Relaxed structures from a DFT study of the reaction Si-Si + NH3 → Si-NH2 + H-Si of one molecule with one Si-Si bond in hydrogenated amorphous silicon, with 10% H (modelled as H12Si108)

They can include metastable forms, forms that only their symmetry keeps from distorting, and reference structures, such as a clean host or a free molecule. Many lattices were held, and may come from another functional. Learned potentials proposed many of the starting structures, and made any amorphous part.

A cell of the film with the gas or its products, at a minimum along the reaction's path (15 H, 1 N and 108 Si atoms), relaxed in r2SCAN+rVV10:
124
Lattice="13.0923 -0.1068 0.4186 -0.1023 13.1515 -0.1951 0.4196 -0.1973 13.6696" pbc="T T T"
H 3.516 3.185 0.277
H 6.892 0.411 0.44
Si 9.156 2.58 0.419
Si 2.029 5.872 0.365
Si 12.292 4.622 0.599
Si 4.489 8.413 0.603
Si 8.776 10.083 0.583
Si 4.922 10.717 0.565
Si 9.484 12.229 1.119
Si 3.564 4.25 1.325
Si 5.853 4.981 1.337
Si 11.329 2.623 1.359
Si 3.109 11.698 1.637
Si 0.106 6.315 1.675
Si 12.986 10.085 1.731
Si 11.772 12.254 1.676
Si 6.772 10.546 1.811
Si 7.839 3.815 1.889
Si 9.303 5.717 2.036
Si 7.787 7.442 1.99
Si 9.534 8.935 2.437
Si 11.826 8.321 2.806
Si 7.931 12.213 2.836
Si 4.26 7.868 2.886
Si 1.5 10.676 3.011
Si 3.237 0.548 3.121
Si 6.058 6.441 3.16
Si 2.781 2.937 3.26
Si 11.63 2.473 3.688
Si 5.764 9.456 3.684
H 11.478 10.736 3.664
Si 0.778 5.859 3.919
Si 1.134 12.84 3.922
Si 12.037 0.138 4.048
Si 7.72 2.905 4.078
N 11.729 9.837 4.089
Si 8.962 10.611 4.115
Si 0.568 3.516 4.18
Si 9.987 5.895 4.356
Si 7.239 0.655 4.488
Si 2.707 7.241 4.534
H 12.648 9.962 4.534
Si 4.947 0.073 4.794
H 11.059 9.654 4.839
Si 9.852 3.617 4.864
Si 11.992 7.057 4.851
Si 1.57 9.235 4.971
Si 7.574 9.103 5.194
Si 4.858 10.962 5.259
Si 10.432 12.091 5.343
Si 3.77 3.251 5.381
Si 6.308 6.068 5.45
Si 6.128 3.782 5.542
Si 8.468 7.044 5.863
Si 1.897 12.712 6.113
Si 8.606 0.054 6.327
Si 4.247 6.779 6.403
Si 2.82 10.591 6.353
Si 3.797 1.143 6.502
Si 12.635 8.608 6.594
Si 12.862 3.256 6.907
Si 6.313 10.1 6.866
Si 3.072 4.805 7.023
Si 10.494 3.461 7.092
Si 11.526 10.81 7.081
Si 8.872 1.889 7.723
Si 6.866 3.19 7.688
Si 0.826 5.114 7.748
Si 7.813 11.616 7.711
Si 13.145 12.375 7.873
Si 5.36 8.26 8.008
Si 9.156 7.83 8.117
Si 9.57 10.193 8.285
Si 12.988 1.486 8.425
Si 5.098 1.82 8.353
Si 12.971 7.131 8.426
Si 2.399 10.074 8.656
H 4.508 6.096 8.774
Si 3.551 3.45 8.89
H 7.415 12.441 8.881
Si 10.227 4.63 9.144
Si 7.179 7.178 9.246
H 5.235 11.925 9.277
H 5.418 0.846 9.426
Si 1.583 2.346 9.444
Si 1.004 11.78 9.442
Si 6.74 4.854 9.492
Si 10.853 6.834 9.48
Si 1.318 8.16 9.59
Si 4.221 9.197 9.768
Si 9.132 1.512 9.991
Si 0.704 4.408 10.126
Si 4.439 5.301 10.059
Si 11.473 1.487 10.197
H 3.633 0.231 10.446
H 7.039 10.692 10.371
Si 5.572 10.956 10.354
Si 9.944 10.689 10.533
Si 8.521 3.795 10.559
Si 2.174 0.473 10.652
Si 11.576 3.683 10.819
Si 3.282 7.307 10.791
Si 12.236 10.971 11.078
Si 9.24 12.856 11.302
Si 7.293 7.819 11.601
H 6.236 8.871 11.766
Si 13.024 8.877 11.781
Si 11.085 7.467 11.905
Si 11.671 -0.037 12.024
Si 9.301 8.985 12.074
H 2.081 3.017 12.442
Si 9.874 4.007 12.437
Si 1.444 4.368 12.372
Si 4.822 11.762 12.367
H 5.265 0.043 12.825
Si 1.876 0.466 12.937
Si 3.04 7.681 13.065
Si 1.468 9.432 13.07
Si 2.605 11.493 13.112
Si 8.729 0.271 13.628
Si 10.879 5.73 13.601
H 2.883 1.283 13.673
Si 6.785 6.83 13.765
Si 12.765 0.594 13.996

A cell of the film with the gas or its products, at a minimum along the reaction's path (15 H, 1 N and 108 Si atoms), relaxed in r2SCAN+rVV10:
124
Lattice="13.0923 -0.1068 0.4186 -0.1023 13.1515 -0.1951 0.4196 -0.1973 13.6696" pbc="T T T"
H 3.469 3.213 0.284
Si 2.029 5.901 0.333
Si 9.135 2.564 0.425
H 6.875 0.396 0.476
Si 12.236 4.61 0.57
Si 4.473 8.42 0.597
Si 8.783 10.061 0.602
Si 4.943 10.72 0.564
Si 9.479 12.213 1.138
Si 3.537 4.272 1.336
Si 5.835 4.98 1.338
Si 11.311 2.612 1.366
Si 3.139 11.719 1.633
Si 0.118 6.215 1.685
Si 11.764 12.28 1.7
Si 13 10.064 1.808
Si 6.778 10.518 1.834
Si 7.809 3.788 1.895
Si 9.25 5.697 2.035
Si 7.77 7.45 1.975
Si 9.595 8.874 2.407
Si 11.857 8.088 2.539
Si 4.232 7.851 2.872
Si 7.974 12.138 2.888
Si 1.552 10.679 3.017
Si 3.283 0.57 3.115
Si 6.046 6.443 3.157
Si 2.764 2.954 3.272
H 11.72 10.648 3.414
Si 11.627 2.508 3.697
Si 5.723 9.434 3.686
Si 1.17 12.882 3.886
Si 0.741 5.894 3.956
Si 12.051 0.201 4.07
Si 7.727 2.876 4.082
Si 9.011 10.48 4.129
Si 0.549 3.54 4.208
Si 9.968 5.927 4.348
N 11.806 10.567 4.436
Si 7.296 0.612 4.523
Si 2.695 7.249 4.539
H 11.553 9.598 4.665
H 12.799 10.704 4.671
Si 4.978 0.083 4.795
Si 11.956 7.185 4.776
Si 9.851 3.644 4.868
Si 1.562 9.247 4.972
Si 7.536 9.057 5.175
Si 4.842 10.965 5.25
Si 10.608 11.848 5.267
Si 3.761 3.243 5.386
Si 6.292 6.034 5.444
Si 6.119 3.748 5.535
Si 8.436 7.023 5.871
Si 1.881 12.715 6.099
Si 8.731 -0.001 6.286
Si 4.24 6.766 6.401
Si 2.809 10.602 6.357
Si 3.794 1.132 6.497
Si 12.622 8.644 6.589
Si 6.316 10.104 6.844
Si 12.836 3.25 6.925
Si 3.058 4.797 7.028
Si 10.468 3.445 7.101
Si 11.503 10.777 7.207
Si 8.859 1.839 7.703
Si 6.862 3.166 7.682
Si 7.822 11.627 7.672
Si 0.812 5.107 7.755
Si 13.141 12.37 7.888
Si 5.356 8.263 7.989
Si 9.136 7.817 8.121
Si 9.526 10.174 8.329
Si 12.976 1.477 8.436
Si 5.084 1.815 8.354
Si 12.944 7.122 8.4
Si 2.385 10.084 8.657
H 4.485 6.096 8.776
H 7.405 12.444 8.842
Si 3.537 3.446 8.896
Si 10.206 4.618 9.146
Si 7.159 7.167 9.243
H 5.225 11.924 9.264
H 5.401 0.842 9.429
Si 1.57 2.343 9.455
Si 6.723 4.843 9.483
Si 10.836 6.822 9.473
Si 0.999 11.788 9.462
Si 1.285 8.169 9.572
Si 4.211 9.193 9.749
Si 9.112 1.497 9.984
Si 0.677 4.401 10.129
Si 4.423 5.3 10.062
Si 11.452 1.473 10.2
Si 5.56 10.952 10.339
H 7.028 10.69 10.358
H 3.628 0.236 10.455
Si 8.498 3.781 10.554
Si 9.911 10.687 10.563
Si 2.171 0.478 10.669
Si 11.552 3.669 10.82
Si 3.255 7.312 10.771
Si 12.214 10.972 11.079
Si 9.213 12.855 11.32
Si 7.274 7.813 11.597
H 6.215 8.864 11.761
Si 12.998 8.877 11.784
Si 11.06 7.463 11.896
Si 11.649 -0.042 12.032
Si 9.278 8.977 12.09
Si 9.848 3.987 12.436
Si 1.418 4.376 12.373
Si 4.814 11.747 12.36
H 2.053 3.026 12.455
H 5.249 0.031 12.813
Si 1.876 0.474 12.952
Si 3.021 7.718 13.044
Si 1.43 9.45 13.09
Si 2.599 11.497 13.124
Si 10.825 5.728 13.596
Si 8.709 0.252 13.655
H 2.871 1.298 13.695
Si 6.763 6.824 13.758
Si 12.759 0.586 13.993

A cell of the film with the gas or its products, at a minimum along the reaction's path (15 H, 1 N and 108 Si atoms), relaxed in r2SCAN+rVV10:
124
Lattice="13.0923 -0.1068 0.4186 -0.1023 13.1515 -0.1951 0.4196 -0.1973 13.6696" pbc="T T T"
H 3.401 3.335 0.266
H 6.893 0.451 0.395
Si 9.149 2.619 0.384
Si 1.955 6.042 0.445
Si 8.781 10.149 0.481
Si 4.469 8.47 0.59
Si 4.908 10.771 0.561
Si 12.194 4.777 0.678
Si 9.478 12.287 1.073
Si 3.501 4.362 1.345
Si 5.812 5.036 1.292
Si 11.316 2.699 1.359
Si 3.08 11.753 1.621
Si 11.742 12.363 1.664
Si 7.776 3.823 1.827
Si 12.905 10.232 1.805
Si 6.787 10.566 1.764
Si 0.05 6.407 1.853
Si 7.751 7.497 1.946
Si 9.216 5.731 1.958
Si 9.56 8.951 2.289
Si 11.82 8.33 2.638
Si 7.979 12.186 2.822
Si 4.268 7.899 2.87
Si 1.456 10.768 3.017
Si 3.277 0.605 3.103
Si 6.056 6.469 3.131
Si 2.789 2.987 3.256
Si 11.639 2.52 3.685
Si 5.797 9.479 3.659
Si 1.174 12.93 3.919
Si 12.092 0.201 4.009
Si 7.687 2.882 4.009
Si 9.125 10.579 4.016
Si 0.738 5.943 4.056
Si 0.591 3.564 4.173
Si 9.99 5.871 4.245
H 11.709 9.892 4.323
Si 7.263 0.631 4.454
Si 2.731 7.301 4.545
N 11.745 8.871 4.452
H 10.784 8.638 4.734
Si 4.973 0.096 4.784
Si 9.8 3.607 4.793
Si 1.638 9.332 4.883
Si 7.658 9.122 5.117
Si 4.885 10.986 5.241
Si 10.552 12.063 5.22
Si 3.774 3.295 5.38
Si 6.325 6.078 5.413
Si 6.136 3.791 5.503
Si 11.824 5.985 5.767
Si 8.49 7.035 5.803
Si 1.936 12.767 6.104
Si 8.703 0.047 6.244
H 11.502 7.472 6.274
Si 12.665 8.762 6.273
Si 2.844 10.64 6.342
Si 4.282 6.816 6.389
Si 3.833 1.186 6.494
Si 6.389 10.122 6.797
Si 12.852 3.379 6.906
Si 10.489 3.543 7.033
Si 3.088 4.854 7.03
Si 11.598 10.863 6.987
Si 6.896 3.199 7.643
Si 7.885 11.639 7.639
Si 8.913 1.903 7.652
Si 0.851 5.209 7.799
Si 13.176 12.438 7.843
Si 5.413 8.305 7.966
Si 9.196 7.852 8.054
Si 9.642 10.216 8.199
Si 13.038 7.272 8.311
Si 13.03 1.568 8.387
Si 5.12 1.873 8.351
Si 2.431 10.133 8.649
H 4.501 6.182 8.786
H 7.473 12.464 8.804
Si 3.583 3.515 8.898
Si 10.308 4.667 9.107
Si 7.219 7.21 9.194
H 5.282 11.993 9.254
H 5.446 0.901 9.424
Si 1.614 2.416 9.447
Si 6.777 4.887 9.438
Si 10.932 6.884 9.383
Si 1.026 11.841 9.419
Si 1.327 8.229 9.573
Si 4.272 9.247 9.73
Si 9.165 1.553 9.925
Si 11.504 1.514 10.146
Si 4.472 5.372 10.061
Si 0.739 4.46 10.182
Si 5.601 11.018 10.332
H 3.658 0.273 10.446
Si 9.974 10.75 10.45
H 7.073 10.779 10.381
Si 8.573 3.843 10.495
Si 2.199 0.529 10.635
Si 11.614 3.697 10.804
Si 3.291 7.386 10.79
Si 12.252 11.032 11.046
Si 9.254 12.909 11.245
Si 7.301 7.86 11.548
H 6.238 8.905 11.707
Si 11.084 7.528 11.82
Si 13.024 8.939 11.768
Si 11.68 0.017 11.991
Si 9.306 9.045 11.98
Si 4.811 11.796 12.346
Si 9.904 4.022 12.396
Si 1.362 4.495 12.48
H 1.964 3.133 12.571
H 5.244 0.078 12.81
Si 1.883 0.543 12.918
Si 2.991 7.803 13.067
Si 1.393 9.536 13.119
Si 2.592 11.565 13.102
Si 10.799 5.817 13.544
Si 8.727 0.313 13.574
H 2.889 1.371 13.645
Si 6.757 6.883 13.718
Si 12.767 0.68 13.957

A cell of the film after the reaction (15 H, 1 N and 108 Si atoms), relaxed in r2SCAN+rVV10:
124
Lattice="13.0923 -0.1068 0.4186 -0.1023 13.1515 -0.1951 0.4196 -0.1973 13.6696" pbc="T T T"
H 3.403 3.305 0.267
H 6.879 0.449 0.391
Si 9.128 2.635 0.38
Si 1.976 6.014 0.371
Si 8.686 10.207 0.437
Si 12.213 4.7 0.593
Si 4.469 8.487 0.614
Si 4.862 10.795 0.608
Si 9.465 12.305 1.06
Si 3.49 4.345 1.335
Si 5.792 5.032 1.303
Si 11.297 2.68 1.35
Si 0.053 6.35 1.711
Si 3.014 11.731 1.677
Si 11.732 12.359 1.652
Si 7.772 3.836 1.844
Si 12.884 10.231 1.786
Si 6.749 10.615 1.792
Si 7.718 7.478 1.901
Si 9.212 5.741 1.983
Si 9.487 8.964 2.173
Si 11.729 8.248 2.272
Si 8.01 12.188 2.841
Si 4.253 7.932 2.89
Si 3.261 0.606 3.122
Si 6.032 6.484 3.132
Si 1.373 10.736 3.092
Si 2.756 2.998 3.264
Si 11.623 2.526 3.682
Si 5.798 9.493 3.675
Si 1.158 12.93 3.935
Si 12.085 0.197 4.003
Si 7.725 2.916 4.035
Si 0.701 5.985 3.97
Si 9.164 10.531 3.988
N 11.785 8.415 4.076
Si 0.549 3.609 4.163
Si 9.978 5.931 4.259
H 12.584 9.02 4.314
H 10.968 8.943 4.406
Si 7.311 0.65 4.474
Si 2.691 7.328 4.536
Si 4.997 0.123 4.786
Si 9.842 3.675 4.817
Si 1.58 9.324 5.029
Si 7.668 9.134 5.118
Si 4.896 11.013 5.241
Si 10.607 11.978 5.2
Si 3.773 3.305 5.374
Si 6.309 6.094 5.416
Si 11.887 6.888 5.365
Si 6.136 3.804 5.499
Si 8.472 7.051 5.808
Si 1.933 12.777 6.119
Si 8.762 0.015 6.239
Si 4.263 6.833 6.377
Si 2.873 10.665 6.367
Si 3.833 1.199 6.492
H 11.565 5.961 6.562
Si 12.731 8.707 6.73
Si 6.399 10.14 6.792
Si 12.865 3.356 6.898
Si 3.097 4.864 7.027
Si 11.613 10.83 7.031
Si 10.5 3.534 7.052
Si 8.937 1.888 7.642
Si 6.908 3.194 7.63
Si 7.885 11.655 7.649
Si 0.854 5.192 7.766
Si 13.166 12.446 7.855
Si 5.411 8.322 7.957
Si 9.202 7.865 8.056
Si 9.632 10.229 8.212
Si 5.122 1.882 8.348
Si 13.03 1.567 8.389
Si 13.041 7.213 8.52
Si 2.442 10.143 8.676
H 4.473 6.208 8.789
H 7.46 12.494 8.799
Si 3.586 3.523 8.898
Si 10.254 4.673 9.113
Si 7.215 7.214 9.177
H 5.292 12.032 9.309
H 5.442 0.909 9.421
Si 1.615 2.413 9.434
Si 6.767 4.892 9.42
Si 1.019 11.843 9.43
Si 10.882 6.878 9.459
Si 1.375 8.24 9.665
Si 4.299 9.271 9.743
Si 9.159 1.55 9.921
Si 11.495 1.526 10.145
Si 0.712 4.457 10.132
Si 4.471 5.386 10.056
H 3.646 0.284 10.448
H 7.082 10.82 10.431
Si 5.609 11.046 10.376
Si 8.535 3.83 10.499
Si 9.964 10.744 10.46
Si 2.187 0.536 10.641
Si 11.585 3.713 10.791
Si 3.341 7.412 10.826
Si 12.243 11.029 11.053
Si 9.25 12.908 11.247
Si 7.281 7.848 11.534
H 6.228 8.902 11.7
Si 13.018 8.951 11.808
Si 11.069 7.535 11.875
Si 11.676 0.02 11.983
Si 9.275 9.042 11.977
Si 9.872 4.036 12.389
Si 1.395 4.473 12.398
Si 4.806 11.827 12.388
H 2.045 3.131 12.478
H 5.245 0.109 12.842
Si 1.872 0.563 12.925
Si 3.002 7.825 13.089
Si 1.412 9.566 13.127
Si 2.586 11.593 13.125
Si 8.711 0.334 13.569
Si 10.804 5.79 13.558
H 2.872 1.389 13.66
Si 6.721 6.871 13.7
Si 12.753 0.672 13.953

A cell of the film with the gas or its products, at a minimum along the reaction's path (15 H, 1 N and 108 Si atoms), relaxed in r2SCAN+rVV10:
124
Lattice="12.8895 0.1706 -0.2173 0.1676 13.565 -0.2378 -0.2162 -0.2357 13.3633" pbc="T T T"
Si 12.403 1.933 -0.211
Si 3.826 9.016 0.158
Si 11.33 10.708 0.238
Si 4.607 13.29 0.22
Si 6.065 6.204 0.416
Si 8.352 5.353 0.619
H 10.877 7.285 0.677
Si 9.388 7.442 0.702
Si 0.706 11.128 0.721
H 11.899 5.054 0.806
H 11.095 13.546 1.055
Si 7.021 9.984 1.237
Si 8.382 13.38 1.248
Si 2.999 3.416 1.252
H 1.681 4.13 1.265
N 11.1 4.675 1.317
Si 6.376 12.195 1.363
Si 5.509 8.223 1.544
H 11.373 3.747 1.64
Si 6.949 1.877 1.764
Si 4.627 5.011 1.833
Si 11.854 1.026 1.854
Si 2.565 10.052 1.87
Si 3.001 13.431 1.944
H 10.993 5.251 2.15
Si 0.782 12.885 2.218
Si 8.887 9.118 2.33
Si 7.991 3.848 2.374
Si 10.702 10.6 2.561
Si 3.203 1.911 3.054
H 10.842 6.838 3.05
Si 9.507 12.658 3.193
H 12.694 4.803 3.345
Si 3.374 6.219 3.34
Si 3.711 11.688 3.308
Si 2.329 8.257 3.439
Si 5.431 1.48 3.641
Si 6.242 4.8 3.569
Si 5.837 12.63 3.576
Si 10.556 1.123 3.771
Si 4.733 8.208 3.798
Si 9.191 2.945 4.152
Si 8.438 8.23 4.446
Si 12.238 10.428 4.436
Si 10.351 6.867 4.462
Si 0.504 12.326 4.516
Si 6.482 6.93 4.671
Si 7.812 12.085 4.756
Si 0.285 4.706 4.972
Si 2.598 4.778 5.103
Si 5.759 3.245 5.249
Si 2.565 2.37 5.269
Si 0.92 8.467 5.306
Si 2.676 12.07 5.337
Si 9.931 4.77 5.37
Si 11.993 0.756 5.497
Si 12.347 6.897 5.651
Si 7.759 2.25 5.872
Si 8.445 10.118 5.897
Si 0.342 2.605 6.033
H 11.089 4.288 6.186
Si 10.765 10.749 6.241
Si 7.413 0.11 6.69
Si 3.206 0.537 6.721
Si 6.61 6.361 6.927
Si 11.202 12.998 6.921
Si 3.165 10.465 6.966
Si 2.606 8.162 7.085
Si 5.162 4.547 7.209
Si 8.684 5.328 7.216
Si 3.119 5.71 7.183
Si 5.293 0.016 7.728
Si 8.216 3.195 7.917
Si 11.938 7.365 7.935
Si 11.951 9.705 7.959
Si 7.206 10.14 7.955
Si 5.108 11.316 8.096
Si 9.258 13.405 8.096
Si 1.125 10.745 8.238
Si 0.66 2.95 8.347
Si 6.507 7.984 8.639
Si 0.188 12.832 8.585
Si 1.76 0.898 8.686
Si 10.009 6.309 8.828
Si 6.158 3.395 9.001
Si 1.972 4.774 9.103
Si 9.609 1.946 9.252
Si 8.786 11.38 9.316
Si 2.419 8.043 9.487
Si 11.713 3.017 9.639
Si 5.355 1.264 9.723
Si 0.642 6.578 9.764
Si 10.939 10.5 9.927
Si 8.107 6.983 9.996
Si 4.699 7.675 10.139
Si 2.035 10.168 10.27
Si 4.174 11.07 10.257
Si 12.153 12.504 10.458
Si 3.128 1.055 10.646
Si 7.051 4.915 10.552
H 12.398 2.201 10.695
Si 10.744 4.981 10.656
Si 3.187 4.63 11.251
Si 8.832 1.832 11.425
Si 7.909 11.916 11.409
Si 6.808 0.578 11.479
Si 5.164 5.834 11.509
Si 12.127 6.803 11.453
Si 4.928 9.427 11.649
Si 3.241 12.652 11.612
Si 10.874 8.928 11.731
Si 8.81 4.149 11.913
Si 8.67 8.166 11.95
Si 1.143 11.59 11.934
Si 10.643 0.414 11.975
H 2.215 5.388 12.11
Si 7.11 9.872 12.299
Si 3.465 2.602 12.407
H 12.082 3.153 12.915
H -0.035 6.332 12.943
Si 9.674 12.364 12.93
H 0.709 1.118 13.084
H 2.668 7.711 13.054
Si 5.42 1.446 13.196

A cell of the film with the gas or its products, at a minimum along the reaction's path (15 H, 1 N and 108 Si atoms), relaxed in r2SCAN+rVV10:
124
Lattice="12.8895 0.1706 -0.2173 0.1676 13.565 -0.2378 -0.2162 -0.2357 13.3633" pbc="T T T"
H 11.923 3.544 -0.233
Si 12.331 2.114 -0.14
Si 3.93 9.011 0.127
Si 11.478 10.659 0.192
Si 4.721 13.19 0.164
Si 6.118 6.172 0.297
H 11.054 7.141 0.61
Si 9.574 7.373 0.621
Si 8.371 5.348 0.702
Si 0.833 11.133 0.673
H 11.207 13.502 1.034
Si 3.188 3.381 1.231
Si 7.161 9.866 1.202
Si 8.507 13.101 1.183
H 1.877 4.101 1.256
Si 6.455 12.036 1.324
Si 5.605 8.162 1.487
Si 7.117 1.524 1.634
Si 11.927 1.01 1.844
Si 4.762 5.033 1.801
Si 2.665 10.055 1.831
Si 3.134 13.405 1.897
Si 8.437 3.304 1.955
Si 0.902 12.899 2.16
Si 9.057 9.057 2.297
H 7.023 3.736 2.504
Si 10.852 10.552 2.528
N 7.924 5.819 2.631
H 7.824 6.84 2.667
Si 3.39 1.867 3.018
H 10.868 6.757 3.014
H 8.782 5.633 3.168
Si 9.636 12.584 3.174
H 12.692 4.746 3.27
Si 3.451 6.205 3.293
Si 3.826 11.664 3.277
Si 2.424 8.266 3.391
Si 6.464 5.07 3.517
Si 5.963 12.583 3.531
Si 5.625 1.454 3.576
Si 4.785 8.189 3.736
Si 10.664 1.054 3.768
Si 9.285 2.869 4.093
Si 12.372 10.399 4.405
Si 10.459 6.865 4.452
Si 8.553 8.275 4.486
Si 0.631 12.301 4.458
Si 7.926 12.054 4.726
Si 6.503 7.098 4.838
Si 0.351 4.654 4.88
Si 2.668 4.746 5.027
Si 6.024 3.329 5.097
Si 2.68 2.342 5.211
Si 9.989 4.742 5.307
Si 1.033 8.435 5.277
Si 2.793 12.054 5.301
Si 12.123 0.707 5.468
Si 12.469 6.854 5.6
Si 7.892 2.219 5.849
Si 8.598 10.137 5.905
Si 0.451 2.566 5.972
H 11.149 4.215 6.092
Si 10.914 10.747 6.218
Si 7.522 0.084 6.65
Si 3.325 0.524 6.676
Si 3.283 10.443 6.924
Si 11.34 12.982 6.905
Si 6.685 6.374 7.001
Si 2.722 8.135 7.041
Si 5.268 4.519 7.101
Si 3.216 5.676 7.105
Si 8.768 5.319 7.166
Si 5.403 -0.014 7.679
Si 8.341 3.182 7.891
Si 12.067 7.344 7.88
Si 12.099 9.688 7.921
Si 7.324 10.123 7.932
Si 5.223 11.291 8.056
Si 9.377 13.384 8.054
Si 1.259 10.739 8.21
Si 0.769 2.919 8.289
Si 1.885 0.885 8.644
Si 0.319 12.824 8.566
Si 10.127 6.298 8.75
Si 6.626 7.997 8.68
Si 6.25 3.367 8.915
Si 2.093 4.734 9.037
Si 9.728 1.919 9.223
Si 8.917 11.352 9.268
Si 2.526 8.017 9.443
Si 11.83 3.005 9.594
Si 5.476 1.231 9.665
Si 0.765 6.534 9.708
Si 11.08 10.498 9.885
Si 8.248 6.96 9.96
Si 4.796 7.67 10.126
Si 2.159 10.141 10.241
Si 4.304 11.033 10.221
Si 12.268 12.528 10.437
Si 7.171 4.887 10.467
Si 3.257 1.025 10.604
Si 10.836 4.963 10.571
H 12.512 2.231 10.685
Si 3.305 4.566 11.187
Si 6.945 0.52 11.396
Si 8.931 1.829 11.39
Si 5.266 5.785 11.409
Si 12.249 6.754 11.389
Si 8.05 11.86 11.36
Si 5.055 9.406 11.635
Si 3.346 12.616 11.554
Si 11.036 8.903 11.671
Si 8.911 4.164 11.865
Si 8.843 8.125 11.899
Si 1.249 11.578 11.885
Si 10.753 0.437 11.975
H 2.337 5.323 12.05
Si 7.254 9.808 12.264
Si 3.617 2.556 12.378
H 0.08 6.271 12.877
Si 9.829 12.29 12.859
H 2.772 7.711 13.009
Si 5.552 1.323 13.113
H 0.682 1.593 13.126

A cell of the film after the reaction (15 H, 1 N and 108 Si atoms), relaxed in r2SCAN+rVV10:
124
Lattice="12.8895 0.1706 -0.2173 0.1676 13.565 -0.2378 -0.2162 -0.2357 13.3633" pbc="T T T"
H 11.992 3.557 -0.242
Si 12.356 2.117 -0.139
Si 3.94 9.002 0.107
Si 11.438 10.69 0.175
Si 4.743 13.267 0.164
Si 8.458 5.295 0.324
Si 6.178 6.183 0.326
H 11.011 7.167 0.598
Si 9.525 7.367 0.589
Si 0.808 11.124 0.65
H 11.234 13.505 1.022
H 9.834 2.821 1.24
Si 3.129 3.398 1.2
H 1.823 4.126 1.22
Si 7.166 9.948 1.187
Si 8.499 13.352 1.216
Si 6.507 12.159 1.31
Si 5.636 8.209 1.484
Si 7.119 1.884 1.721
Si 11.949 1.014 1.847
Si 4.759 4.999 1.771
Si 2.651 10.054 1.788
Si 3.132 13.399 1.882
Si 8.701 3.582 1.962
Si 0.906 12.884 2.143
Si 9.007 9.007 2.278
H 7.93 5.916 2.538
Si 10.81 10.515 2.498
Si 3.342 1.881 2.986
H 10.779 6.559 2.981
N 7.86 5.03 3.057
Si 9.619 12.566 3.147
H 12.732 4.74 3.198
Si 3.466 6.248 3.247
Si 3.846 11.65 3.241
Si 2.382 8.258 3.336
Si 5.96 12.619 3.514
Si 5.577 1.487 3.561
Si 6.164 4.949 3.687
Si 4.763 8.331 3.712
Si 10.708 0.975 3.791
H 8.465 5.195 3.871
Si 9.388 2.798 4.135
Si 10.421 6.745 4.424
Si 8.501 8.158 4.422
Si 12.351 10.388 4.369
Si 0.654 12.264 4.435
Si 7.913 12.033 4.704
Si 0.356 4.65 4.82
Si 6.387 7.06 4.77
Si 2.676 4.76 4.994
Si 2.686 2.346 5.192
Si 5.898 3.205 5.207
Si 1.019 8.431 5.24
Si 2.813 12.028 5.268
Si 10.108 4.637 5.422
Si 12.179 0.669 5.47
Si 12.451 6.85 5.537
Si 7.893 2.214 5.823
Si 8.558 10.071 5.85
Si 0.46 2.567 5.938
Si 10.883 10.716 6.176
H 11.22 4.25 6.341
Si 7.519 0.072 6.629
Si 3.322 0.508 6.652
Si 3.284 10.437 6.906
Si 11.334 12.953 6.877
Si 6.656 6.351 6.953
Si 2.71 8.135 7.015
Si 3.186 5.678 7.091
Si 5.226 4.508 7.151
Si 8.74 5.294 7.153
Si 5.402 -0.014 7.672
Si 12.05 7.343 7.829
Si 8.29 3.164 7.883
Si 12.077 9.687 7.891
Si 7.322 10.117 7.91
Si 5.221 11.289 8.043
Si 9.375 13.372 8.021
Si 1.244 10.729 8.181
Si 0.768 2.915 8.257
Si 0.306 12.813 8.548
Si 1.877 0.873 8.617
Si 6.608 7.986 8.635
Si 10.096 6.323 8.708
Si 6.217 3.359 8.934
Si 2.066 4.743 9.024
Si 9.72 1.911 9.17
Si 8.907 11.362 9.265
Si 2.521 8.023 9.421
Si 11.822 2.996 9.541
Si 5.452 1.228 9.672
Si 0.742 6.552 9.675
Si 8.23 6.984 9.941
Si 11.074 10.507 9.865
Si 4.793 7.673 10.105
Si 2.142 10.146 10.216
Si 4.282 11.048 10.203
Si 7.128 4.914 10.43
Si 12.275 12.531 10.431
Si 10.863 4.983 10.492
Si 3.233 1.034 10.595
H 12.488 2.241 10.655
Si 3.287 4.594 11.174
Si 8.944 1.799 11.341
Si 6.92 0.557 11.416
Si 5.255 5.809 11.432
Si 12.231 6.782 11.361
Si 8.038 11.906 11.362
Si 5.046 9.421 11.61
Si 3.36 12.634 11.563
Si 8.933 4.128 11.67
Si 11.011 8.926 11.653
Si 8.814 8.167 11.881
Si 1.259 11.58 11.878
Si 10.772 0.451 11.966
H 2.312 5.351 12.028
Si 7.237 9.857 12.247
Si 3.603 2.582 12.355
H 0.06 6.275 12.843
Si 9.799 12.371 12.889
H 2.801 7.683 12.993
H 0.697 1.551 13.095
Si 5.565 1.423 13.157
